Relaxed structures from a DFT study of the asymmetric 61.9° grain boundary (1 -5 5)/(-7 -1 1) (Σ17) in fluorite CoSi2

They can include metastable forms and reference structures, such as a clean host or a free molecule. Learned potentials proposed many of the starting structures, and made any amorphous part.

A form of the boundary (82 Co and 164 Si atoms), relaxed in r2SCAN:
246
Lattice="7.5173 0 -0.0007 1.8793 13.4211 0.0082 -1.9413 1.6341 30.8533" pbc="T T T"
Co 0 0 0
Co 3.759 0 -0.001
Si 1.876 1.302 0.265
Si 5.642 1.3 0.266
Si 5.635 3.958 0.645
Si 1.889 3.958 0.651
Co 3.761 5.342 0.794
Co 7.522 5.32 0.79
Si 5.644 6.648 1.031
Si 1.881 6.657 1.03
Si 5.639 9.182 1.245
Si 1.884 9.205 1.253
Co 3.777 10.528 1.389
Co 7.503 10.518 1.381
Si 1.879 11.82 1.595
Si 5.64 11.837 1.631
Si 0 1.008 2.08
Si 3.76 0.984 2.123
Co 1.896 2.286 2.326
Co 5.62 2.294 2.325
Si 7.519 3.64 2.402
Si 3.759 3.668 2.4
Si 3.766 6.399 2.813
Si 7.531 6.422 2.797
Co 1.894 7.829 3.198
Co 5.644 7.81 3.195
Si 3.77 9.147 3.195
Si 7.529 9.139 3.191
Si 3.771 11.678 3.288
Si 7.509 11.669 3.271
Co 1.866 12.825 3.716
Si 1.931 0.77 4.029
Si 5.581 0.79 4.034
Co 5.656 12.719 4.136
Si 1.882 3.365 4.309
Si 5.668 3.387 4.31
Co 3.76 4.667 4.44
Co 7.54 4.729 4.39
Si 5.637 5.947 4.524
Si 1.901 5.965 4.519
Si 5.656 9.322 4.914
Si 1.905 9.365 4.923
Co 3.819 10.651 5.212
Co 7.521 10.653 5.205
Si -0.04 0.473 5.594
Si 3.924 0.607 6.135
Si 3.765 3.207 6.139
Si 0.055 3.427 6.149
Co 1.879 7.508 6.119
Co 5.639 7.484 6.125
Co 1.857 1.814 6.186
Co 5.766 1.953 6.166
Si 3.755 6.205 6.186
Si 7.524 6.221 6.18
Si 5.696 11.545 6.338
Si 1.813 11.517 6.525
Si 3.764 8.761 6.585
Si 7.516 8.769 6.588
Si 3.61 13.13 7.18
Si -0.125 1.396 7.729
Co 3.755 10.978 7.749
Co 7.455 10.917 7.798
Si 1.906 3.282 7.965
Si 5.508 3.286 7.978
Si 7.504 5.047 8.204
Si 3.732 5.084 8.208
Co 5.604 12.83 8.284
Si 1.82 7.111 8.386
Si 5.637 7.109 8.391
Co 1.777 1.211 8.794
Co 5.503 1.212 8.765
Si 3.734 8.926 8.977
Si 7.492 8.92 8.984
Si 1.848 10.717 9.167
Si 5.616 10.652 9.213
Co 1.864 4.977 9.413
Co 5.62 4.967 9.402
Si 7.56 12.471 9.572
Si 3.67 12.47 9.664
Si -0.104 0.942 10.141
Si 3.681 1.035 10.106
Co 1.859 8.598 10.162
Co 5.607 8.578 10.178
Si 1.84 2.837 10.481
Si 5.582 2.804 10.458
Si -0.031 4.663 10.798
Si 3.734 4.673 10.803
Co 5.608 12.261 10.847
Co 1.84 12.231 10.936
Si 1.854 6.505 11.158
Si 5.61 6.489 11.161
Si 3.728 8.332 11.524
Si 7.491 8.332 11.521
Co -0.051 2.557 11.717
Co 3.715 2.58 11.749
Si 1.849 10.151 11.881
Si 5.612 10.171 11.867
Si 3.74 12.013 12.246
Si 7.465 12.013 12.234
Co 7.492 6.228 12.445
Co 3.732 6.231 12.454
Si 1.842 13.835 12.643
Si 5.607 13.843 12.609
Si 1.83 2.286 13.039
Si 5.597 2.288 13.043
Co 3.738 9.916 13.176
Co 7.481 9.912 13.178
Si -0.036 4.127 13.405
Si 3.723 4.141 13.421
Si 1.847 5.964 13.757
Si 5.612 5.963 13.758
Co 3.733 13.589 13.923
Co 7.476 13.59 13.93
Si 3.727 7.811 14.13
Si 7.484 7.807 14.128
Si 1.85 9.638 14.473
Si 5.61 9.633 14.484
Co 1.842 3.865 14.712
Co 5.605 3.867 14.714
Si 3.728 11.486 14.86
Si 7.488 11.485 14.856
Si 1.848 13.329 15.24
Si 5.604 13.331 15.247
Co 1.846 7.54 15.432
Co 5.609 7.515 15.429
Si 1.851 1.725 15.614
Si 5.607 1.727 15.621
Si -0.032 3.57 16.005
Si 3.727 3.57 16.001
Co 1.851 11.188 16.147
Co 5.613 11.191 16.148
Si 1.845 5.422 16.377
Si 5.606 5.417 16.388
Si -0.029 7.248 16.733
Si 3.729 7.244 16.731
Co -0.02 1.465 16.931
Co 3.722 1.466 16.938
Si 1.843 9.092 17.103
Si 5.608 9.092 17.103
Si 3.732 10.915 17.44
Si 7.491 10.928 17.456
Co -0.025 5.143 17.683
Co 3.717 5.139 17.685
Si 1.859 12.768 17.818
Si 5.625 12.769 17.822
Si 5.613 1.22 18.218
Si 1.848 1.212 18.252
Co -0.036 8.828 18.416
Co 3.724 8.824 18.407
Si -0.01 3.042 18.627
Si 3.715 3.042 18.615
Si 1.843 4.884 18.994
Si 5.606 4.904 18.98
Co 3.74 12.475 19.112
Co 7.506 12.499 19.144
Si -0.035 6.723 19.339
Si 3.727 6.723 19.336
Si 1.845 8.566 19.7
Si 5.601 8.55 19.703
Co 5.615 2.824 19.925
Co 1.848 2.794 20.014
Si 3.722 10.382 20.058
Si 7.486 10.392 20.063
Si 5.615 12.218 20.379
Si 1.874 12.251 20.403
Co 1.848 6.478 20.682
Co 5.596 6.457 20.698
Si 7.559 14.114 20.72
Si 3.774 14.021 20.755
Si 3.785 2.585 21.196
Si -0.105 2.584 21.289
Co 5.591 10.078 21.447
Co 1.836 10.088 21.458
Si 1.84 4.403 21.647
Si 5.608 4.339 21.694
Si -0.037 6.135 21.877
Si 3.721 6.129 21.884
Co 1.952 13.843 22.096
Co 5.678 13.844 22.067
Si 1.818 7.946 22.47
Si 5.635 7.944 22.475
Co 1.851 2.225 22.577
Si -0.049 10.008 22.657
Si 3.723 9.971 22.653
Si 1.947 11.769 22.883
Si 5.55 11.773 22.896
Co 0.001 4.138 23.063
Co 3.701 4.077 23.111
Si 7.58 13.66 23.132
Si 3.845 1.925 23.68
Si 5.642 3.539 24.335
Si -0.061 6.287 24.273
Si 3.691 6.294 24.276
Si 1.759 3.51 24.523
Co 5.576 7.548 24.742
Co 1.816 7.571 24.735
Si -0.068 8.834 24.681
Si 3.7 8.85 24.675
Si 7.401 11.628 24.712
Si 3.691 11.848 24.722
Co 1.689 13.103 24.694
Co 5.598 13.241 24.675
Si 3.531 14.448 24.726
Si 7.496 14.582 25.267
Co 3.636 4.405 25.649
Co -0.066 4.402 25.656
Si 1.799 5.733 25.947
Si 5.55 5.691 25.938
Si 1.819 9.108 26.337
Si 5.554 9.09 26.342
Co 3.695 10.388 26.42
Co -0.085 10.327 26.471
Si 1.787 11.668 26.551
Si 5.573 11.69 26.551
Co 1.799 2.337 26.725
Si 1.875 14.265 26.827
Si 5.524 14.285 26.832
Co 5.589 2.23 27.145
Si -0.053 3.387 27.59
Si 3.684 3.378 27.573
Si -0.074 5.916 27.67
Si 3.685 5.908 27.666
Co 1.811 7.245 27.666
Co 5.561 7.227 27.662
Si 3.689 8.656 28.047
Si -0.075 8.633 28.064
Si -0.063 11.415 28.459
Si 3.697 11.387 28.461
Co 1.835 12.761 28.536
Co 5.559 12.769 28.534
Si 3.695 14.071 28.738
Si 7.455 14.047 28.78
Si 1.815 3.218 29.23
Si 5.576 3.235 29.266
Co -0.047 4.537 29.48
Co 3.678 4.528 29.472
Si 5.572 5.85 29.608
Si 1.817 5.873 29.616
Si 1.811 8.408 29.829
Si 5.574 8.398 29.831
Co -0.067 9.735 30.071
Co 3.694 9.713 30.067
Si 1.82 11.097 30.216
Si 5.567 11.097 30.21
Si 1.814 13.755 30.594
Si 5.579 13.754 30.596

A form of the boundary (82 Co and 164 Si atoms), relaxed in r2SCAN:
246
Lattice="7.5173 0 0.0032 1.8793 13.4211 -0.0014 -1.8376 1.6853 30.8142" pbc="T T T"
Co 0 0 0
Co 3.759 0 0
Si 1.876 1.295 0.248
Si 5.64 1.3 0.256
Si 1.885 3.953 0.629
Si 5.638 3.951 0.641
Co 3.758 5.334 0.781
Co 7.522 5.317 0.781
Si 5.643 6.647 1.016
Si 1.877 6.654 1.017
Si 1.88 9.205 1.246
Si 5.642 9.194 1.239
Co 3.768 10.525 1.376
Co 7.513 10.534 1.39
Si 1.885 11.839 1.613
Si 5.64 11.837 1.629
Si 0.006 0.993 2.096
Si 3.764 0.972 2.121
Co 1.898 2.285 2.298
Co 5.629 2.278 2.317
Si 7.52 3.637 2.389
Si 3.761 3.656 2.38
Si 3.763 6.416 2.788
Si 7.521 6.405 2.791
Co 1.882 7.813 3.186
Co 5.642 7.815 3.174
Si 3.757 9.135 3.179
Si 7.523 9.139 3.185
Si 3.749 11.662 3.268
Si 7.536 11.675 3.283
Co 1.899 12.834 3.821
Si 1.908 0.79 4.008
Si 5.63 0.771 4.028
Co 5.628 12.696 4.062
Si 1.87 3.403 4.262
Si 5.654 3.363 4.294
Co 3.772 4.704 4.39
Co 7.51 4.697 4.404
Si 1.879 5.954 4.509
Si 5.643 5.958 4.502
Si 1.874 9.343 4.913
Si 5.64 9.313 4.898
Co 3.773 10.634 5.191
Co 7.492 10.641 5.197
Si 0.076 0.594 5.762
Si 3.687 0.558 5.92
Si 3.763 3.289 6.035
Co 1.817 1.954 6.103
Si 7.484 3.281 6.143
Co 1.888 7.492 6.117
Co 5.642 7.48 6.116
Co 5.664 1.809 6.162
Si 3.766 6.194 6.174
Si 7.526 6.202 6.166
Si 5.602 11.519 6.3
Si 1.943 11.558 6.441
Si 3.767 8.757 6.572
Si 7.517 8.755 6.569
Si 7.738 13.169 7.219
Co 3.678 1.882 7.741
Co 7.517 11.002 7.734
Co 3.801 10.922 7.773
Si 1.735 0.752 8.025
Si 1.907 3.287 7.962
Si 5.664 3.265 7.976
Si 3.774 5.092 8.22
Si 7.509 5.08 8.19
Co 5.606 12.834 8.217
Si 1.918 7.112 8.384
Si 5.642 7.115 8.383
Co 5.706 1.217 8.802
Si 3.777 8.92 8.965
Si 7.535 8.918 8.953
Si 1.883 10.701 9.138
Si 5.669 10.651 9.179
Co 1.869 4.966 9.392
Co 5.651 4.989 9.405
Si 3.719 12.321 9.608
Si 7.626 12.487 9.642
Si 0.081 0.959 9.959
Si 3.86 1.076 10.019
Co 1.891 8.603 10.149
Co 5.663 8.601 10.165
Si 1.886 2.897 10.467
Si 5.692 2.856 10.464
Si 0.006 4.701 10.796
Si 3.779 4.694 10.78
Co 5.646 12.321 10.789
Co 1.937 12.255 10.91
Si 1.892 6.515 11.14
Si 5.66 6.514 11.155
Si 7.537 8.345 11.512
Si 3.778 8.351 11.505
Co 0.058 2.544 11.671
Co 3.753 2.569 11.667
Si 5.663 10.203 11.842
Si 1.908 10.17 11.859
Si 3.808 12.022 12.241
Si 7.531 12.038 12.211
Co 3.774 6.242 12.427
Co 7.537 6.24 12.444
Si 1.907 13.846 12.603
Si 5.667 13.858 12.586
Si 1.909 2.295 13.031
Si 5.663 2.289 12.986
Co 7.536 9.946 13.148
Co 3.796 9.928 13.159
Si 0.03 4.126 13.373
Si 3.78 4.136 13.373
Si 1.901 5.982 13.74
Si 5.654 5.972 13.733
Co 3.798 13.6 13.901
Co 7.536 13.605 13.898
Si 3.784 7.824 14.107
Si 7.544 7.835 14.106
Si 5.667 9.645 14.465
Si 1.905 9.666 14.459
Co 1.905 3.878 14.684
Co 5.663 3.862 14.657
Si 3.783 11.497 14.843
Si 7.553 11.503 14.843
Si 1.904 13.346 15.212
Si 5.671 13.342 15.222
Co 5.653 7.544 15.408
Co 1.906 7.562 15.408
Si 1.888 1.765 15.594
Si 5.655 1.76 15.604
Si 0.006 3.603 15.973
Si 3.776 3.609 15.973
Co 5.654 11.228 16.132
Co 1.896 11.244 16.159
Si 5.654 5.441 16.357
Si 1.892 5.461 16.351
Si 0.015 7.271 16.71
Si 3.775 7.282 16.709
Co 0.023 1.501 16.918
Co 3.761 1.507 16.915
Si 1.905 9.135 17.083
Si 5.658 9.124 17.076
Si 3.779 10.97 17.443
Si 7.529 10.98 17.443
Co 0.023 5.161 17.668
Co 3.763 5.178 17.657
Si 1.896 12.817 17.83
Si 5.65 12.812 17.785
Si 1.892 1.248 18.23
Si 5.652 1.261 18.213
Co 0.022 8.866 18.372
Co 3.785 8.865 18.389
Si 0.028 3.068 18.605
Si 3.751 3.084 18.575
Si 1.896 4.904 18.974
Si 5.651 4.937 18.957
Co 3.806 12.537 19.149
Co 7.501 12.563 19.145
Si 0.022 6.761 19.304
Si 3.781 6.756 19.311
Si 1.899 8.592 19.661
Si 5.667 8.591 19.676
Co 5.622 2.852 19.906
Co 1.913 2.785 20.027
Si 3.78 10.412 20.036
Si 7.553 10.405 20.02
Si 5.673 12.209 20.349
Si 1.867 12.25 20.352
Co 1.896 6.505 20.651
Co 5.668 6.503 20.667
Si 3.699 14.03 20.797
Si 7.478 14.148 20.857
Si -0.067 2.62 21.174
Si 3.84 2.786 21.208
Co 1.908 10.118 21.411
Co 5.69 10.141 21.424
Si 1.89 4.455 21.637
Si 5.676 4.406 21.678
Si 0.024 6.188 21.863
Si 3.782 6.186 21.851
Co 1.853 13.889 22.014
Si 1.917 7.992 22.433
Si 5.641 7.994 22.432
Co 1.953 2.272 22.599
Si 0.05 10.026 22.626
Si 3.786 10.014 22.596
Si 1.895 11.841 22.84
Si 5.824 14.355 22.791
Si 5.652 11.819 22.854
Co 3.758 4.184 23.043
Co 0.042 4.104 23.082
Co 3.881 13.224 23.075
Si -0.179 1.937 23.597
Si 3.792 6.35 24.244
Si 0.042 6.351 24.247
Si 5.616 3.548 24.375
Si 1.957 3.588 24.516
Si 3.793 8.912 24.642
Co 1.917 7.627 24.7
Co 5.671 7.615 24.699
Si 0.033 8.905 24.65
Si 0.075 11.826 24.673
Co 5.742 13.153 24.713
Co 1.895 13.298 24.654
Si 3.796 11.817 24.781
Si 3.872 14.548 24.896
Si 7.483 14.513 25.054
Co 0.067 4.466 25.619
Co 3.786 4.472 25.625
Si 1.919 5.794 25.918
Si 5.685 5.763 25.903
Si 1.916 9.149 26.314
Si 5.68 9.153 26.307
Co 0.049 10.409 26.412
Co 3.787 10.402 26.426
Si 1.905 11.743 26.522
Si 5.689 11.704 26.554
Co 1.931 2.41 26.754
Si 1.929 14.336 26.788
Si 5.651 14.317 26.808
Co 5.66 2.273 26.995
Si 0.023 3.432 27.533
Si 3.81 3.445 27.548
Si 0.036 5.967 27.631
Si 3.802 5.971 27.637
Co 1.917 7.292 27.642
Co 5.677 7.293 27.63
Si 0.038 8.701 28.025
Si 3.796 8.691 28.028
Si 0.039 11.469 28.427
Si 3.798 11.45 28.436
Co 1.93 12.828 28.499
Co 5.661 12.822 28.518
Si 3.795 14.134 28.695
Si 7.553 14.113 28.72
Si 1.919 3.27 29.187
Si 5.674 3.267 29.203
Co 0.046 4.572 29.426
Co 3.791 4.581 29.44
Si 1.917 5.912 29.577
Si 5.679 5.901 29.57
Si 1.916 8.459 29.8
Si 5.682 8.453 29.799
Co 0.037 9.789 30.035
Co 3.801 9.772 30.035
Si 1.921 11.155 30.175
Si 5.674 11.153 30.187
Si 1.919 13.807 30.56
Si 5.683 13.811 30.568

A form of the boundary (88 Co and 176 Si atoms), relaxed in r2SCAN:
264
Lattice="7.5173 0 -0.0042 1.8793 13.4211 0.0099 -3.8323 2.3953 33.0095" pbc="T T T"
Co 4.698 6.711 0
Si 2.817 8.02 0.12
Si 6.575 8.026 0.116
Si 2.822 10.648 0.442
Si 6.576 10.649 0.442
Co 4.698 11.961 0.712
Co 8.457 11.953 0.747
Si 2.82 13.278 0.905
Si 6.575 13.264 0.915
Si 0.942 2.495 1.35
Si 4.706 2.501 1.361
Co 2.823 3.853 1.593
Co 6.581 3.865 1.585
Si 0.943 5.193 1.769
Si 4.7 5.198 1.775
Si 0.944 7.765 2.027
Si 4.706 7.776 2.026
Co 2.815 9.083 2.129
Co 6.592 9.088 2.129
Si 4.702 10.389 2.327
Si 8.462 10.387 2.367
Si 8.465 12.945 2.818
Si 4.705 12.955 2.794
Co 0.927 0.821 2.996
Co 4.723 0.818 2.993
Si 2.826 2.15 3.147
Si 6.581 2.185 3.149
Si 2.828 4.975 3.564
Si 6.585 4.957 3.571
Co 0.945 6.354 3.926
Co 4.707 6.363 3.937
Si 2.829 7.687 3.936
Si 6.581 7.689 3.935
Si 2.823 10.221 4.011
Si 6.584 10.221 4.018
Co 4.698 11.355 4.514
Si 2.774 12.741 4.707
Si 6.635 12.735 4.693
Co 8.467 11.22 4.842
Si 0.949 1.927 4.999
Si 4.72 1.93 4.99
Co 2.832 3.252 5.137
Co 6.59 3.23 5.175
Si 0.942 4.489 5.264
Si 4.713 4.493 5.264
Si 0.949 7.854 5.655
Si 4.71 7.899 5.674
Co 2.805 9.176 5.925
Co 6.622 9.169 5.93
Si 4.702 12.577 6.346
Si 0.963 12.583 6.71
Si 2.838 1.828 6.822
Co 6.587 13.845 6.753
Co 2.838 13.851 6.818
Si 6.597 1.751 6.894
Si 2.821 4.742 6.926
Si 6.574 4.739 6.939
Co 0.938 6.017 6.874
Co 4.691 6.034 6.863
Si 0.952 10.098 7.031
Si 4.684 10.171 7.111
Si 2.82 7.308 7.303
Si 6.574 7.291 7.305
Si 6.423 12.046 8.178
Si 3.056 12.054 8.238
Co 4.757 13.567 8.416
Co 2.83 9.688 8.488
Co 6.557 9.736 8.455
Si 4.856 1.487 8.808
Si 1.016 1.608 8.764
Si 2.785 3.546 8.928
Si 6.551 3.493 8.899
Co 0.987 11.449 9.022
Si 0.961 5.588 9.127
Si 4.651 5.596 9.117
Si 6.548 7.537 9.638
Si 2.799 7.519 9.65
Si 0.912 9.24 9.903
Si 4.681 9.289 9.875
Co 0.906 3.444 10.126
Co 4.662 3.445 10.095
Si 2.807 10.97 10.444
Si 6.526 10.952 10.387
Si 0.719 13.263 10.367
Si 4.591 12.969 10.543
Co 0.911 7.156 10.839
Co 4.674 7.16 10.837
Si 0.833 1.339 11.169
Si 4.639 1.477 11.221
Si -0.974 3.205 11.503
Si 2.764 3.205 11.497
Co 0.869 10.867 11.597
Co 4.674 10.9 11.631
Si 0.897 5.05 11.826
Si 4.661 5.042 11.813
Co 6.519 12.66 12.022
Si 2.787 6.873 12.202
Si 6.544 6.868 12.202
Co -1.03 1.001 12.387
Co 2.762 1.005 12.35
Si 0.897 8.722 12.56
Si 4.657 8.724 12.557
Si 6.536 10.471 12.998
Si 2.765 10.559 12.987
Co -0.977 4.759 13.129
Co 2.777 4.761 13.123
Si 0.972 12.361 13.384
Si 4.57 12.377 13.412
Si 2.756 14.223 13.74
Si 6.506 14.296 13.794
Co 6.534 8.434 13.873
Co 2.775 8.464 13.854
Si -0.993 2.653 14.066
Si 2.765 2.652 14.065
Si 0.898 4.522 14.443
Si 4.652 4.523 14.439
Co 6.526 12.136 14.574
Co 2.769 12.111 14.698
Si -0.982 6.34 14.81
Si 2.777 6.356 14.809
Si 0.899 8.181 15.18
Si 4.648 8.186 15.179
Co 0.882 2.4 15.364
Co 4.649 2.423 15.396
Si 2.772 9.999 15.589
Si 6.528 10.017 15.575
Si 0.864 11.85 15.949
Si 4.672 11.862 15.969
Co 0.891 6.091 16.129
Co 4.661 6.093 16.131
Si 2.781 13.715 16.329
Si 6.534 13.706 16.317
Si -0.97 2.11 16.699
Si 2.783 2.102 16.686
Co 0.903 9.723 16.884
Co 4.673 9.726 16.886
Si 0.893 3.955 17.047
Si 4.7 3.967 17.066
Si -0.964 5.799 17.441
Si 2.793 5.818 17.426
Co 0.915 13.394 17.62
Co 4.682 13.416 17.651
Si 0.916 7.63 17.837
Si 4.665 7.635 17.835
Si -0.971 9.477 18.209
Si 2.787 9.461 18.207
Co 2.796 3.706 18.317
Co -0.961 3.681 18.441
Si 0.912 11.293 18.576
Si 4.666 11.294 18.572
Si 6.557 13.164 18.95
Si 2.799 13.164 18.95
Co -0.969 7.383 19.142
Si -0.942 1.52 19.221
Co 2.789 7.352 19.162
Si 2.809 1.594 19.275
Si 0.994 3.439 19.603
Si 4.592 3.455 19.631
Co 2.788 11.055 19.892
Co 6.541 11.058 19.886
Si -0.972 5.345 20.017
Si 2.799 5.258 20.028
Si 0.907 7.092 20.458
Si 4.667 7.095 20.455
Co 6.595 14.815 20.628
Co 2.802 14.811 20.665
Si -0.98 8.948 20.813
Si 2.777 8.943 20.813
Co -0.955 3.156 20.993
Si 0.903 10.774 21.202
Si 4.668 10.767 21.189
Co 0.891 4.916 21.385
Co 4.695 4.949 21.419
Si 2.8 12.611 21.518
Si 6.538 12.612 21.512
Si 0.925 14.34 21.794
Si 4.731 14.478 21.846
Co 0.89 8.657 22.178
Co 4.653 8.661 22.176
Si 0.973 2.847 22.472
Si 4.845 2.553 22.648
Si 2.757 4.847 22.572
Si -0.962 4.864 22.629
Co 0.902 12.372 22.92
Co 4.658 12.373 22.889
Si 0.883 6.527 23.141
Si 4.652 6.577 23.112
Si -0.984 8.279 23.377
Si 2.766 8.298 23.365
Si 0.913 10.221 23.899
Si 4.604 10.229 23.888
Co 4.577 4.367 23.993
Si -0.987 12.324 24.116
Si 2.78 12.271 24.087
Si 0.709 14.33 24.207
Si 4.549 14.208 24.251
Co 2.734 6.129 24.527
Co 0.807 2.249 24.599
Co -0.992 6.081 24.56
Si -0.859 3.77 24.837
Si 2.508 3.762 24.777
Si -1.01 8.525 25.71
Si 2.745 8.508 25.712
Si 0.88 5.645 25.904
Si 4.613 5.719 25.985
Co 4.626 9.8 26.141
Si -1.01 11.077 26.076
Si 2.743 11.074 26.089
Si -1.033 14.065 26.122
Co 2.727 1.965 26.197
Co 0.873 9.783 26.152
Si 2.726 13.988 26.193
Co -1.022 1.971 26.263
Si 4.601 3.234 26.305
Si 0.862 3.239 26.669
Co -1.057 6.648 27.085
Co 2.759 6.641 27.09
Si 0.855 7.917 27.341
Si 4.616 7.963 27.36
Si 0.851 11.323 27.752
Si 4.622 11.327 27.751
Co -1.026 12.586 27.84
Co 2.732 12.565 27.878
Si 0.844 13.887 28.026
Si 4.615 13.89 28.016
Co -2.902 4.596 28.173
Si -1.071 3.082 28.322
Si 2.79 3.076 28.308
Co 0.866 4.461 28.501
Si -1.02 5.596 28.997
Si 2.741 5.595 29.004
Si -1.017 8.127 29.08
Si 2.735 8.129 29.079
Co 0.858 9.453 29.078
Co 4.619 9.463 29.09
Si -1.02 10.859 29.444
Si 2.736 10.842 29.451
Si -1.016 13.632 29.866
Si 2.738 13.666 29.869
Co 0.842 14.998 30.022
Co 4.637 14.995 30.019
Si -2.901 2.871 30.197
Si 0.86 2.861 30.221
Si -2.898 5.429 30.648
Si 0.862 5.428 30.688
Co -1.027 6.729 30.886
Co 2.749 6.733 30.886
Si 0.859 8.04 30.989
Si 4.62 8.051 30.988
Si 0.864 10.619 31.24
Si 4.622 10.624 31.246
Co -1.016 11.952 31.43
Co 2.741 11.964 31.423
Si 0.858 13.315 31.654
Si 4.623 13.322 31.666
Si 2.744 2.539 32.11
Si -1.011 2.553 32.1
Co -2.893 3.864 32.268
Co 0.866 3.855 32.303
Si -1.012 5.167 32.573
Si 2.743 5.168 32.573
Si -1.011 7.79 32.899
Si 2.747 7.796 32.895
Co -2.893 9.106 33.009
